Relaxed point defects in SiO2 (P3221)

Each is one defect in a periodic cell, named by the atoms that it adds and removes. Nearby atoms may have rearranged, and its site needn't be the most stable one. Unless it was free, the lattice is the bulk crystal's, which may come from another functional.

One interstitial Ag atom (AgO48Si24, charge +1), relaxed in r2SCAN:
73
Lattice="-4.9231 -8.527 0 -9.8461 0 0 0 0 -10.8369" pbc="T T T"
Si -8.564 -6.303 -10.819
O -11.948 -5.867 -10.156
O -7.154 -5.887 -10.152
O -4.648 -1.729 -10.195
O -9.573 -2.208 -10.125
Ag -9.26 -0.007 -9.941
O -9.566 -6.803 -9.652
O -4.635 -6.327 -9.708
O -7.034 -2.67 -9.71
O -2.245 -2.678 -9.703
Si -11.01 -6.52 -8.998
Si -6.12 -6.295 -9.003
Si -8.451 -2.56 -8.972
Si -3.646 -2.24 -9.032
O -11.664 -7.91 -8.475
O -6.452 -7.784 -8.441
O -4.22 -3.541 -8.291
O -8.887 -3.911 -8.25
O -3.422 -1.046 -7.977
O -8.418 -1.309 -7.915
O -10.907 -5.493 -7.757
O -6.104 -5.273 -7.775
Si -7.407 -8.461 -7.293
Si -7.57 -0.069 -7.256
Si -9.948 -4.371 -7.105
Si -5.083 -4.213 -7.108
O -13.507 -7.501 -6.638
O -8.337 -7.321 -6.641
O -10.816 -3.105 -6.617
O -5.977 -3.113 -6.36
O -1.556 -0.591 -6.151
O -4.094 -4.961 -6.081
O -6.587 -0.591 -6.102
O -9.106 -4.946 -5.86
Si -13.458 -6.37 -5.464
Si -10.919 -1.97 -5.467
Si -8.484 -6.349 -5.357
Si -6.036 -1.889 -5.314
O -11.95 -6.232 -4.909
O -9.485 -1.72 -4.773
O -4.564 -1.548 -4.751
O -7.05 -6.102 -4.673
O -9.494 -6.99 -4.267
O -2.124 -2.457 -4.343
O -4.562 -6.813 -4.233
O -7.023 -2.293 -4.102
Si -10.963 -6.643 -3.7
Si -3.557 -2.196 -3.661
Si -5.999 -6.569 -3.542
Si -8.531 -2.164 -3.546
O -4.186 -3.595 -3.16
O -11.518 -7.941 -2.918
O -9.008 -3.578 -2.934
O -6.468 -7.945 -2.839
O -10.893 -5.426 -2.647
O -5.909 -5.421 -2.403
O -3.405 -1.223 -2.379
O -8.585 -1.038 -2.368
Si -9.994 -4.326 -1.904
Si -5.031 -4.163 -1.913
Si -12.496 -8.464 -1.759
Si -2.487 -0.082 -1.714
O -5.981 -3.03 -1.264
O -11.014 -3.264 -1.236
O -13.349 -7.227 -1.099
O -8.359 -7.5 -1.039
O -3.976 -4.629 -0.765
O -9.126 -4.996 -0.724
O -1.547 -0.76 -0.555
O -6.738 -0.617 -0.54
Si -3.528 -5.974 -0.04
Si -11.051 -2.251 -0.003
Si -6.088 -2.01 -0.019

One interstitial Ag atom (AgO48Si24, charge +3), loosely relaxed in r2SCAN:
73
Lattice="-4.9231 -8.527 0 -9.8461 0 0 0 0 -10.8369" pbc="T T T"
Si -1.295 -2.105 -10.803
O -7.301 -6.07 -10.117
O -4.75 -1.832 -10.091
O -9.738 -1.657 -10.12
Si -3.857 -5.296 -9.947
O -9.804 -6.801 -9.828
O -12.191 -5.687 -9.775
O -7.26 -2.465 -9.811
O -4.833 -6.597 -9.657
O -2.309 -2.718 -9.731
Si -3.722 -2.406 -9.027
Si -8.644 -2.278 -9.026
Si -6.351 -6.6 -8.944
Si -11.088 -6.531 -8.908
O -4.247 -4.045 -8.648
O -6.734 -8.078 -8.459
O -11.702 -7.941 -8.454
O -9.172 -3.702 -8.499
O -3.545 -1.451 -7.76
O -8.521 -1.242 -7.804
O -6.196 -5.535 -7.742
O -10.754 -5.611 -7.633
Si -9.836 -4.369 -7.168
Si -5.181 -4.423 -7.187
Si -2.637 -0.201 -7.197
Si -7.584 -0.066 -7.21
O -5.906 -3.091 -6.713
O -8.438 -7.541 -6.557
O -13.444 -7.468 -6.531
O -10.748 -3.265 -6.441
O -8.693 -4.93 -6.166
O -4.16 -4.968 -6.096
O -1.604 -0.748 -6.107
O -6.532 -0.63 -6.121
Si -8.389 -6.35 -5.455
Si -5.988 -2 -5.484
Si -13.41 -6.318 -5.403
Si -10.875 -2.065 -5.378
O -11.924 -6.018 -4.88
O -4.508 -1.829 -4.866
O -6.947 -6.276 -4.714
O -9.45 -1.673 -4.732
O -9.439 -6.666 -4.285
O -6.98 -2.497 -4.301
O -2.042 -2.522 -4.2
O -4.466 -6.754 -4.128
Si -10.906 -6.422 -3.703
Si -3.534 -2.283 -3.662
Si -8.42 -2.219 -3.621
Si -5.923 -6.511 -3.511
O -11.341 -7.831 -3.022
O -8.969 -3.569 -2.946
O -4.064 -3.603 -2.909
O -6.335 -7.881 -2.621
O -10.924 -5.295 -2.552
O -3.525 -1.067 -2.563
O -5.925 -5.364 -2.375
O -8.313 -1.076 -2.433
Si -12.251 -8.436 -1.871
Si -9.996 -4.18 -1.871
Si -7.654 -8.471 -1.797
Si -5.083 -4.121 -1.778
O -13.235 -7.221 -1.324
O -10.954 -3.009 -1.259
O -6.077 -2.952 -1.281
O -8.559 -7.292 -1.243
Ag -4.988 -8.095 -0.725
O -9.165 -4.799 -0.631
O -6.52 -0.471 -0.6
O -1.88 -0.612 -0.496
O -4.242 -4.561 -0.447
Si -8.731 -6.217 -0.027
Si -6.169 -1.937 -0.027

One interstitial Ag atom (AgO48Si24, charge -1), loosely relaxed in r2SCAN:
73
Lattice="-4.9231 -8.527 0 -9.8461 0 0 0 0 -10.8369" pbc="T T T"
Si -8.458 -6.302 -10.74
O -11.926 -5.998 -10.203
O -4.739 -1.74 -10.192
O -7.017 -5.979 -10.107
O -9.816 -2.111 -10.15
O -7.228 -2.465 -9.841
O -2.431 -2.872 -9.692
O -9.493 -6.763 -9.593
O -4.411 -5.941 -9.273
Si -8.623 -2.348 -9.064
Si -10.999 -6.522 -9.027
Si -3.77 -2.262 -9.015
Si -5.926 -6.317 -8.939
O -11.537 -7.915 -8.388
O -6.258 -7.842 -8.417
O -8.975 -3.724 -8.312
O -4.482 -3.347 -8.099
O -3.343 -1.009 -8.105
O -8.553 -1.149 -7.976
O -10.903 -5.442 -7.806
O -6.263 -5.347 -7.663
Si -7.327 -8.462 -7.377
Si -7.608 -0.02 -7.29
Si -9.959 -4.31 -7.168
Si -5.276 -4.248 -7.034
O -8.264 -7.283 -6.818
O -13.461 -7.426 -6.598
O -10.87 -3.123 -6.558
O -6.282 -3.266 -6.246
O -6.698 -0.681 -6.128
O -1.635 -0.618 -6.126
O -9.043 -4.905 -5.98
O -4.2 -4.917 -6.019
Si -8.459 -6.341 -5.532
Si -3.646 -6.313 -5.422
Si -1.145 -1.981 -5.423
Si -6.186 -1.966 -5.312
O -4.651 -1.755 -4.864
O -12.008 -6.092 -4.824
O -7.091 -6.144 -4.715
O -9.567 -1.721 -4.718
O -9.54 -7.075 -4.601
O -2.195 -2.45 -4.289
O -4.627 -6.845 -4.249
O -7.101 -2.27 -4.027
Si -10.89 -6.691 -3.81
Si -3.677 -2.25 -3.676
Si -6.061 -6.598 -3.555
Si -8.59 -2.047 -3.468
O -11.348 -8.096 -3.181
O -4.184 -3.633 -3.036
O -6.561 -7.981 -2.864
O -10.501 -5.552 -2.747
O -9.048 -3.396 -2.737
O -6.01 -5.418 -2.461
O -3.659 -1.104 -2.534
O -8.589 -0.81 -2.43
Si -12.357 -8.288 -1.905
Si -9.921 -4.394 -1.829
Si -5.074 -4.257 -1.818
Si -2.645 -0.111 -1.779
O -12.786 -6.786 -1.573
O -6.035 -3.073 -1.252
O -11.117 -3.536 -1.153
O -8.367 -7.487 -1.006
O -1.85 -1.026 -0.688
O -6.596 -0.539 -0.738
O -8.988 -4.969 -0.647
O -4.16 -4.799 -0.639
Si -6.155 -1.948 -0.104
Ag -14.647 -8.324 -0.003
Si -3.615 -6.26 -0.005
Si -1.408 -2.434 -0.003

One interstitial Ag atom (AgO48Si24, atomic moments summing to 0.6 μB), loosely relaxed in r2SCAN:
73
Lattice="-4.9231 -8.527 0 -9.8461 0 0 0 0 -10.8369" pbc="T T T"
Si -8.479 -6.301 -10.772
O -11.905 -5.937 -10.206
O -9.768 -2.071 -10.165
O -4.721 -1.74 -10.183
O -7.018 -6.012 -10.149
O -7.199 -2.495 -9.802
O -2.383 -2.813 -9.68
O -9.494 -6.757 -9.604
O -4.448 -6.167 -9.379
Si -10.983 -6.505 -9.019
Si -8.606 -2.352 -9.049
Si -3.75 -2.266 -9.007
Si -5.991 -6.365 -8.944
O -11.576 -7.891 -8.431
O -6.331 -7.879 -8.435
O -8.983 -3.72 -8.303
O -4.413 -3.453 -8.176
O -8.553 -1.127 -7.992
O -3.41 -1.035 -8.031
O -10.9 -5.443 -7.794
O -6.21 -5.357 -7.702
Si -7.373 -8.479 -7.341
Si -7.609 -0.002 -7.298
Si -9.964 -4.3 -7.154
Si -5.245 -4.244 -7.051
O -8.267 -7.265 -6.783
O -13.467 -7.409 -6.61
O -10.888 -3.116 -6.567
O -6.249 -3.226 -6.32
O -6.678 -0.65 -6.147
O -1.643 -0.609 -6.106
O -9.047 -4.887 -5.961
O -4.205 -4.91 -6.006
Si -8.453 -6.314 -5.498
Si -3.644 -6.308 -5.422
Si -1.145 -1.981 -5.422
Si -6.166 -1.948 -5.346
O -4.634 -1.747 -4.883
O -12 -6.095 -4.835
O -7.075 -6.107 -4.695
O -9.555 -1.726 -4.737
O -9.519 -7.026 -4.527
O -2.181 -2.461 -4.279
O -4.61 -6.842 -4.236
O -7.083 -2.266 -4.063
Si -10.901 -6.664 -3.792
Si -3.668 -2.25 -3.691
Si -6.046 -6.59 -3.546
Si -8.581 -2.097 -3.503
O -11.381 -8.057 -3.142
O -4.189 -3.632 -3.05
O -6.547 -7.97 -2.851
O -9.037 -3.471 -2.814
O -10.629 -5.549 -2.668
O -3.654 -1.11 -2.542
O -5.97 -5.441 -2.415
O -8.582 -0.894 -2.41
Si -12.364 -8.371 -1.9
Si -9.934 -4.379 -1.837
Si -5.067 -4.235 -1.826
Si -2.659 -0.1 -1.795
O -12.964 -6.935 -1.466
O -11.09 -3.465 -1.167
O -6.029 -3.071 -1.24
O -8.41 -7.479 -1.043
O -8.996 -4.956 -0.658
O -1.839 -0.966 -0.676
O -6.624 -0.555 -0.693
O -4.115 -4.75 -0.639
Si -6.143 -1.966 -0.071
Ag -4.809 -8.321 -0.006
Si -3.556 -6.157 -0.004
Si -1.375 -2.378 -0.004

One interstitial Ag atom (AgO48Si24, charge +2, atomic moments summing to 1 μB), relaxed in r2SCAN:
73
Lattice="-4.9231 -8.527 0 -9.8461 0 0 0 0 -10.8369" pbc="T T T"
Si -8.577 -6.284 -10.809
Si -13.297 -6.08 -10.792
Si -1.316 -2.202 -10.778
Si -6.057 -2.02 -10.828
O -7.062 -6.124 -10.264
O -9.68 -1.759 -10.267
O -4.628 -1.841 -10.122
O -11.929 -5.857 -10.035
O -4.608 -6.807 -9.867
O -7.179 -2.436 -9.755
O -9.522 -6.778 -9.603
O -2.221 -2.626 -9.553
Si -6.06 -6.577 -9.079
Si -8.621 -2.234 -9.081
Si -10.945 -6.509 -8.898
Si -3.671 -2.294 -8.904
O -6.506 -8.003 -8.48
O -9.134 -3.624 -8.461
O -11.579 -7.892 -8.385
O -4.182 -3.651 -8.228
O -8.581 -1.089 -7.951
O -5.965 -5.485 -7.917
O -3.543 -1.105 -7.832
O -10.84 -5.451 -7.693
Si -7.468 -8.504 -7.256
Si -9.928 -4.221 -7.176
Si -7.614 -0.003 -7.244
Si -5.159 -4.32 -7.136
O -8.315 -7.25 -6.701
O -13.465 -7.387 -6.586
O -6.189 -3.227 -6.547
O -10.854 -3.074 -6.531
O -8.889 -4.762 -6.057
O -6.7 -0.68 -6.104
O -1.652 -0.567 -6.047
O -4.287 -4.943 -5.932
Si -8.43 -6.198 -5.484
Si -3.656 -6.318 -5.375
Si -6.16 -2.042 -5.442
Si -1.135 -1.945 -5.388
O -4.646 -1.835 -4.916
O -12.017 -6.05 -4.807
O -7.016 -6.064 -4.709
O -9.557 -1.658 -4.677
O -9.485 -6.737 -4.39
O -2.17 -2.456 -4.25
O -7.08 -2.427 -4.16
O -4.576 -6.887 -4.15
Si -10.923 -6.51 -3.726
Si -3.677 -2.3 -3.72
Si -6.037 -6.57 -3.551
Si -8.541 -2.171 -3.544
O -11.347 -7.931 -3.066
O -4.174 -3.671 -3.035
O -6.581 -7.952 -2.798
O -9.073 -3.508 -2.838
O -3.728 -1.145 -2.56
O -10.858 -5.439 -2.52
O -8.423 -0.99 -2.379
O -5.921 -5.507 -2.335
Si -12.196 -8.486 -1.853
Si -10.008 -4.29 -1.79
Si -5.046 -4.249 -1.812
Si -2.842 -0.051 -1.841
O -13.095 -7.242 -1.157
O -6.001 -3.129 -1.166
O -8.6 -7.414 -1.15
O -11.078 -3.264 -1.126
Ag -5.06 -8.259 -0.902
O -6.429 -0.588 -0.66
O -9.089 -4.899 -0.609
O -4.031 -4.768 -0.643
O -1.919 -0.794 -0.642

One interstitial F atom (FO48Si24, charge -1), loosely relaxed in r2SCAN:
73
Lattice="-4.9231 -8.527 0 -9.8461 0 0 0 0 -10.8369" pbc="T T T"
Si -1.216 -2.05 -10.806
Si -13.34 -6.589 -10.718
O -7.122 -5.956 -10.242
O -9.602 -1.853 -10.188
O -4.598 -1.686 -10.199
F -12.98 -8.17 -10.1
O -11.929 -6 -10.084
O -7.071 -2.386 -9.789
O -9.487 -6.828 -9.667
O -4.697 -6.575 -9.593
O -2.2 -2.514 -9.613
Si -8.494 -2.193 -9.073
Si -10.914 -6.531 -8.963
Si -6.157 -6.44 -9.038
Si -3.667 -2.239 -9.005
O -6.693 -7.846 -8.425
O -8.917 -3.594 -8.371
O -4.261 -3.596 -8.372
O -11.294 -7.877 -8.155
O -8.405 -1.114 -7.874
O -10.778 -5.367 -7.846
O -6.183 -5.349 -7.832
O -3.583 -1.128 -7.828
Si -12.413 -8.507 -7.189
Si -7.573 -8.481 -7.235
Si -9.879 -4.196 -7.228
Si -5.19 -4.238 -7.22
O -13.394 -7.346 -6.641
O -8.479 -7.33 -6.563
O -10.864 -3.061 -6.63
O -6.096 -3.086 -6.555
O -4.245 -4.879 -6.072
O -1.693 -0.578 -6.083
O -8.971 -4.789 -6.021
O -6.698 -0.632 -5.93
Si -3.652 -6.25 -5.464
Si -1.176 -1.969 -5.451
Si -8.519 -6.208 -5.398
Si -6.162 -2.028 -5.34
O -12.037 -5.955 -4.843
O -9.587 -1.729 -4.761
O -7.071 -6.039 -4.717
O -4.701 -1.855 -4.686
O -4.62 -6.827 -4.308
O -9.57 -6.688 -4.276
O -2.202 -2.514 -4.329
O -7.167 -2.592 -4.209
Si -11.06 -6.527 -3.683
Si -6.041 -6.577 -3.587
Si -8.626 -2.297 -3.592
Si -3.625 -2.343 -3.581
O -11.566 -7.975 -3.2
O -6.581 -7.972 -2.973
O -9.217 -3.664 -2.977
O -4.027 -3.745 -2.907
O -11.028 -5.473 -2.456
O -5.911 -5.49 -2.413
O -8.523 -1.183 -2.436
O -3.528 -1.197 -2.442
Si -7.5 -0.026 -1.94
Si -10.127 -4.31 -1.803
Si -2.611 -0.037 -1.805
Si -4.9 -4.432 -1.699
O -13.27 -7.309 -1.39
O -8.46 -7.388 -1.204
O -5.849 -3.271 -1.082
O -11.05 -3.159 -1.15
O -6.402 -0.718 -0.974
O -9.165 -4.92 -0.661
O -3.986 -5.091 -0.588
O -1.711 -0.651 -0.611
Si -6.002 -2.006 -0.101
Si -8.565 -6.276 -0.03

One interstitial F atom (FO48Si24, charge +1), loosely relaxed in r2SCAN:
73
Lattice="-4.9231 -8.527 0 -9.8461 0 0 0 0 -10.8369" pbc="T T T"
Si -13.402 -6.257 -10.812
Si -10.973 -2.002 -10.809
Si -6.044 -2.015 -10.819
O -7.006 -6.355 -10.604
O -11.94 -6.018 -10.181
O -9.509 -1.764 -10.179
O -4.564 -1.809 -10.204
O -9.485 -6.775 -9.654
O -6.804 -5.172 -9.655
O -4.533 -6.717 -9.57
O -2.103 -2.515 -9.621
O -7.028 -2.437 -9.61
Si -10.952 -6.509 -8.995
Si -6.016 -6.499 -9.049
Si -8.502 -2.222 -8.996
Si -3.569 -2.25 -9.024
O -11.476 -7.881 -8.342
O -6.671 -7.731 -8.311
O -8.973 -3.607 -8.318
O -4.102 -3.636 -8.329
O -10.864 -5.374 -7.86
O -8.483 -1.069 -7.861
O -3.524 -1.11 -7.879
F -5.731 -5.492 -7.553
Si -12.45 -8.483 -7.199
Si -7.571 -8.485 -7.172
Si -9.942 -4.234 -7.188
Si -4.872 -4.123 -7.026
O -13.37 -7.308 -6.572
O -10.896 -3.079 -6.593
O -8.545 -7.389 -6.515
O -5.987 -3.118 -6.516
O -1.674 -0.59 -6.054
O -9.049 -4.872 -5.997
O -6.621 -0.605 -6.024
O -3.985 -4.8 -5.906
Si -8.535 -6.258 -5.35
Si -6.097 -1.966 -5.352
Si -1.144 -1.98 -5.414
Si -13.39 -6.264 -5.338
O -7.031 -6.066 -4.791
O -4.617 -1.77 -4.753
O -11.917 -6.071 -4.747
O -9.548 -1.716 -4.744
O -2.16 -2.541 -4.289
O -4.58 -6.768 -4.211
O -7.098 -2.491 -4.21
O -9.477 -6.748 -4.134
Si -6.059 -6.557 -3.589
Si -8.567 -2.257 -3.578
Si -3.607 -2.335 -3.616
Si -10.965 -6.562 -3.541
O -9.112 -3.657 -2.987
O -4.15 -3.716 -2.986
O -11.526 -7.947 -2.94
O -6.6 -7.94 -2.948
O -10.973 -5.437 -2.378
O -6.023 -5.44 -2.422
O -3.506 -1.261 -2.423
O -8.486 -1.171 -2.382
Si -10.023 -4.266 -1.806
Si -5.078 -4.293 -1.792
Si -2.617 -0.078 -1.817
Si -7.528 -0.032 -1.761
O -8.612 -7.523 -1.243
O -13.38 -7.416 -1.092
O -10.926 -3.118 -1.137
O -6.004 -3.143 -1.14
O -9.056 -4.93 -0.674
O -4.134 -4.905 -0.622
O -6.557 -0.627 -0.617
O -1.698 -0.62 -0.595
Si -8.669 -6.378 -0.136

One interstitial F atom (FO48Si24, atomic moments summing to 0.9 μB), loosely relaxed in r2SCAN:
73
Lattice="-4.9231 -8.527 0 -9.8461 0 0 0 0 -10.8369" pbc="T T T"
Si -11.035 -2.092 -10.833
Si -13.347 -6.573 -10.735
O -7.177 -5.881 -10.209
O -9.562 -1.973 -10.215
O -4.594 -1.697 -10.195
O -11.922 -6.09 -10.121
F -13.419 -8.09 -10.021
O -4.726 -6.18 -9.678
O -2.189 -2.56 -9.654
O -7.049 -2.452 -9.707
O -9.491 -6.872 -9.648
Si -10.925 -6.597 -8.957
Si -6.203 -6.304 -9.01
Si -8.507 -2.295 -9.042
Si -3.626 -2.221 -9.012
O -6.541 -7.775 -8.436
O -8.943 -3.693 -8.358
O -4.228 -3.549 -8.33
O -11.386 -7.965 -8.24
O -8.454 -1.186 -7.863
O -3.482 -1.061 -7.899
O -10.824 -5.443 -7.83
O -6.197 -5.257 -7.789
Si -7.461 -8.448 -7.27
Si -9.925 -4.262 -7.21
Si -5.158 -4.18 -7.174
Si -7.551 -0.025 -7.201
O -13.446 -7.357 -6.696
O -8.39 -7.307 -6.613
O -10.895 -3.101 -6.64
O -6.058 -3.033 -6.508
O -4.218 -4.88 -6.061
O -1.608 -0.576 -6.121
O -9.022 -4.828 -5.991
O -6.741 -0.601 -5.917
Si -3.645 -6.278 -5.491
Si -1.15 -1.984 -5.475
Si -8.501 -6.237 -5.405
Si -6.151 -1.969 -5.305
O -12.01 -6.053 -4.889
O -9.556 -1.783 -4.784
O -7.061 -6.038 -4.714
O -4.687 -1.759 -4.665
O -9.54 -6.784 -4.297
O -4.6 -6.83 -4.307
O -2.195 -2.481 -4.345
O -7.122 -2.557 -4.156
Si -11.028 -6.579 -3.714
Si -6.029 -6.59 -3.602
Si -8.609 -2.303 -3.586
Si -3.604 -2.285 -3.591
O -11.523 -8.009 -3.149
O -6.549 -7.974 -2.959
O -9.168 -3.675 -2.958
O -4.049 -3.703 -2.934
O -11.02 -5.48 -2.525
O -5.908 -5.493 -2.419
O -8.544 -1.162 -2.442
O -3.497 -1.196 -2.407
Si -7.504 -0.04 -1.929
Si -4.961 -4.368 -1.775
Si -10.132 -4.326 -1.836
Si -2.564 -0.041 -1.78
O -13.256 -7.287 -1.383
O -8.414 -7.398 -1.172
O -11.075 -3.181 -1.198
O -5.871 -3.257 -1.055
O -6.516 -0.701 -0.831
O -9.231 -4.956 -0.656
O -3.964 -5.05 -0.654
O -1.649 -0.661 -0.6
Si -8.598 -6.286 -0.018
Si -6.025 -2.009 -0.031

One interstitial Be atom (BeO48Si24, charge +2), loosely relaxed in r2SCAN:
73
Lattice="-4.9231 -8.527 0 -9.8461 0 0 0 0 -10.8369" pbc="T T T"
O -12.103 -6.147 -10.153
O -4.636 -1.743 -10.161
O -9.56 -1.444 -10.173
O -7.137 -5.972 -10.128
O -4.824 -7.077 -9.873
O -9.595 -6.778 -9.72
O -7.151 -2.442 -9.719
O -2.17 -2.386 -9.701
Si -11.015 -6.571 -9.004
Si -6.18 -6.56 -8.985
Si -8.547 -2.176 -8.994
Si -3.636 -2.242 -9.002
O -9.239 -3.541 -8.522
O -6.691 -7.941 -8.366
O -4.082 -3.682 -8.449
O -11.489 -7.958 -8.35
O -5.854 -5.457 -7.891
O -10.982 -5.392 -7.912
O -3.589 -1.183 -7.796
O -8.465 -1.118 -7.801
Si -10.066 -4.224 -7.279
Si -4.999 -4.243 -7.236
Si -2.684 -0.014 -7.152
Si -12.42 -8.517 -7.146
O -8.552 -7.377 -6.57
O -13.356 -7.336 -6.581
O -10.993 -3.087 -6.621
O -5.924 -3.069 -6.63
O -9.068 -4.841 -6.164
O -4.09 -4.817 -6.048
O -6.579 -0.61 -5.979
O -1.718 -0.598 -6.002
Si -8.579 -6.209 -5.447
Si -3.587 -6.21 -5.422
Si -6.016 -2.01 -5.398
Si -1.156 -2 -5.421
O -7.088 -5.99 -4.861
O -11.976 -5.953 -4.795
O -9.508 -1.79 -4.839
O -4.589 -1.746 -4.679
O -4.603 -6.706 -4.265
O -7.04 -2.578 -4.277
O -9.543 -6.665 -4.219
O -2.105 -2.534 -4.224
Si -6.092 -6.482 -3.697
Si -8.517 -2.336 -3.691
Si -11.021 -6.454 -3.609
Si -3.553 -2.299 -3.565
O -6.589 -7.885 -3.047
O -11.64 -7.804 -2.954
O -9.077 -3.704 -3.044
O -4.103 -3.677 -2.932
O -6.069 -5.401 -2.49
O -8.453 -1.242 -2.478
O -10.995 -5.381 -2.395
O -3.376 -1.239 -2.324
Si -7.461 -8.486 -1.853
Si -7.514 -0.107 -1.86
Si -9.974 -4.271 -1.84
Si -5.105 -4.295 -1.838
O -8.386 -7.407 -1.126
O -5.992 -3.166 -1.122
O -10.835 -3.072 -1.148
O -13.564 -7.713 -0.978
O -4.192 -5.023 -0.689
O -9.047 -4.885 -0.676
O -6.534 -0.637 -0.71
O -1.397 -0.472 -0.676
Be -4.873 -8.438 -0.007
Si -8.56 -6.256 0
Si -3.658 -6.335 -0.005
Si -6.064 -2.012 -0.004
Si -1.156 -1.998 -0.006

One interstitial Be atom (BeO48Si24), loosely relaxed in r2SCAN:
73
Lattice="-4.9231 -8.527 0 -9.8461 0 0 0 0 -10.8369" pbc="T T T"
Si -1.144 -1.844 -10.751
O -12.129 -6.082 -10.206
O -4.613 -1.783 -10.239
O -9.473 -1.413 -10.177
O -7.135 -6.118 -10.131
Be -14.485 -8.238 -9.986
O -9.646 -6.789 -9.891
O -7.098 -2.494 -9.811
O -2.129 -2.018 -9.51
Si -11.047 -6.566 -9.135
Si -8.486 -2.221 -9.074
Si -3.652 -2.074 -8.975
O -5.631 -7.995 -8.949
Si -6.46 -6.659 -8.756
O -9.183 -3.583 -8.606
O -11.438 -7.969 -8.413
O -3.9 -3.523 -8.338
O -5.617 -5.451 -8.127
O -10.937 -5.431 -7.986
O -8.354 -1.194 -7.853
O -3.896 -0.952 -7.835
O -7.616 -7.1 -7.721
Si -9.992 -4.29 -7.372
Si -4.871 -4.304 -7.314
Si -7.398 -0.054 -7.204
Si -8.018 -8.433 -6.905
O -5.931 -3.248 -6.697
O -13.206 -7.408 -6.562
O -10.884 -3.166 -6.644
O -8.944 -4.968 -6.353
O -1.865 -0.69 -6.202
O -3.98 -4.898 -6.104
O -6.529 -0.768 -6.054
O -8.943 -7.695 -5.792
Si -6.13 -2.22 -5.468
Si -1.238 -2.017 -5.526
Si -13.323 -6.271 -5.424
Si -8.541 -6.166 -5.35
O -6.96 -6.06 -5.018
O -9.657 -1.66 -4.864
O -11.892 -6.015 -4.728
O -4.769 -2.055 -4.629
O -7.305 -2.799 -4.516
O -2.217 -2.595 -4.375
O -4.545 -6.768 -4.326
O -9.352 -5.968 -3.977
Si -6.036 -6.53 -3.773
Si -8.601 -2.195 -3.763
Si -3.608 -2.43 -3.578
Si -10.861 -6.284 -3.513
O -6.62 -7.913 -3.165
O -10.962 -7.834 -3.043
O -8.132 -0.96 -2.86
O -3.954 -3.803 -2.808
O -9.288 -3.297 -2.825
O -6.045 -5.398 -2.621
O -3.46 -1.236 -2.489
O -11.07 -5.228 -2.303
Si -12.117 -8.448 -2.086
Si -2.553 -0.017 -1.955
Si -5.066 -4.414 -1.788
O -12.996 -7.177 -1.663
Si -10.02 -4.17 -1.694
O -8.388 -7.433 -1.243
O -5.948 -3.172 -1.233
O -1.495 -0.587 -0.85
O -8.905 -4.898 -0.784
O -6.544 -0.649 -0.79
O -10.888 -3.197 -0.738
O -4.391 -5.197 -0.562
Si -13.457 -6.604 -0.189
Si -8.519 -6.304 -0.094
Si -6.039 -2.023 -0.112

One interstitial Be atom (BeO48Si24, charge +1, atomic moments summing to 0.5 μB), loosely relaxed in r2SCAN:
73
Lattice="-4.9231 -8.527 0 -9.8461 0 0 0 0 -10.8369" pbc="T T T"
Si -10.881 -1.988 -10.804
O -4.297 -2.145 -10.529
O -9.363 -1.805 -10.298
O -12.075 -6.034 -10.166
O -7.167 -6.105 -10.13
O -9.619 -7.013 -9.707
O -4.651 -6.856 -9.727
O -6.91 -2.521 -9.651
O -1.927 -2.317 -9.473
Si -8.382 -2.228 -9.081
Si -3.494 -2.241 -9.139
Si -6.048 -6.49 -9.024
Si -11.028 -6.408 -9.043
Be -5.068 -0.062 -9.046
O -11.291 -7.853 -8.253
O -8.915 -3.557 -8.341
O -3.764 -0.773 -8.281
O -6.523 -7.81 -8.227
O -3.97 -3.435 -8.199
O -10.816 -5.278 -7.971
O -5.894 -5.256 -8.009
O -8.382 -1.012 -8
Si -7.628 -8.432 -7.255
Si -12.442 -8.475 -7.184
Si -9.9 -4.164 -7.23
Si -5.043 -4.149 -7.213
O -13.34 -7.251 -6.672
O -8.597 -7.321 -6.621
O -10.916 -3.085 -6.635
O -6.054 -3.052 -6.607
O -1.997 -0.764 -6.114
O -9.05 -4.825 -6.034
O -4.197 -4.819 -6.016
O -6.676 -0.597 -5.988
Si -8.571 -6.228 -5.403
Si -3.626 -6.201 -5.424
Si -6.174 -2.012 -5.372
Si -1.28 -2.049 -5.425
O -7.078 -6.089 -4.827
O -12.006 -5.973 -4.803
O -4.726 -1.783 -4.709
O -9.699 -1.74 -4.733
O -4.621 -6.783 -4.294
O -7.233 -2.563 -4.293
O -2.264 -2.647 -4.306
O -9.559 -6.713 -4.23
Si -6.084 -6.565 -3.637
Si -11.045 -6.526 -3.625
Si -8.665 -2.285 -3.597
Si -3.684 -2.345 -3.603
O -11.578 -7.946 -3.082
O -6.589 -7.969 -3.021
O -4.221 -3.719 -2.972
O -9.183 -3.658 -2.913
O -6.079 -5.464 -2.452
O -3.497 -1.232 -2.452
O -11.025 -5.462 -2.404
O -8.519 -1.165 -2.449
Si -7.52 -0.045 -1.865
Si -10.091 -4.322 -1.752
Si -5.174 -4.287 -1.795
Si -2.557 -0.086 -1.841
O -8.444 -7.489 -1.176
O -13.35 -7.411 -1.199
O -6.085 -3.121 -1.175
O -10.999 -3.203 -1.027
O -6.509 -0.629 -0.751
O -1.591 -0.646 -0.666
O -9.191 -5.017 -0.58
O -4.232 -4.935 -0.64
Si -3.669 -6.31 -0.05
Si -8.555 -6.38 -0.034
Si -5.925 -1.956 0
